Relaxed crystal structures

Nb3Ge (Pm-3n), relaxed in PBE:
{"group": "Pm-3n", "cell": {"a": 5.163}, "sites": [["Nb", "6c", 0.25, 0, 0.5], ["Ge", "2a", 0, 0, 0]]}

V3Ge (Pm-3n), relaxed in PBE:
{"group": "Pm-3n", "cell": {"a": 4.763}, "sites": [["V", "6c", 0.25, 0, 0.5], ["Ge", "2a", 0, 0, 0]]}

Ti3Rh (Pm-3n), relaxed in PBE:
{"group": "Pm-3n", "cell": {"a": 5.023}, "sites": [["Ti", "6c", 0.25, 0, 0.5], ["Rh", "2a", 0, 0, 0]]}

Hf3Ir (Pm-3n), relaxed in PBE:
{"group": "Pm-3n", "cell": {"a": 5.376}, "sites": [["Hf", "6c", 0.25, 0, 0.5], ["Ir", "2a", 0, 0, 0]]}

Mn3Si (Pm-3n), relaxed in PBE:
{"group": "Pm-3n", "cell": {"a": 4.462}, "sites": [["Mn", "6c", 0.25, 0, 0.5], ["Si", "2a", 0, 0, 0]]}

Mn3Si (Pm-3n), no spin, relaxed in PBE:
{"group": "Pm-3n", "cell": {"a": 4.436}, "sites": [["Mn", "6c", 0.25, 0, 0.5], ["Si", "2a", 0, 0, 0]]}

Hf3Pt (Pm-3n), relaxed in PBE:
{"group": "Pm-3n", "cell": {"a": 5.41}, "sites": [["Hf", "6c", 0.25, 0, 0.5], ["Pt", "2a", 0, 0, 0]]}

Nb3Os (Pm-3n), relaxed in PBE:
{"group": "Pm-3n", "cell": {"a": 5.161}, "sites": [["Nb", "6c", 0.25, 0, 0.5], ["Os", "2a", 0, 0, 0]]}

Ti3Os (Pm-3n), relaxed in PBE:
{"group": "Pm-3n", "cell": {"a": 5.019}, "sites": [["Ti", "6c", 0.25, 0, 0.5], ["Os", "2a", 0, 0, 0]]}

Nb3W (Pm-3n), relaxed in PBE:
{"group": "Pm-3n", "cell": {"a": 5.231}, "sites": [["Nb", "6c", 0.25, 0, 0.5], ["W", "2a", 0, 0, 0]]}

V3Re (Pm-3n), relaxed in PBE:
{"group": "Pm-3n", "cell": {"a": 4.811}, "sites": [["V", "6c", 0.25, 0, 0.5], ["Re", "2a", 0, 0, 0]]}
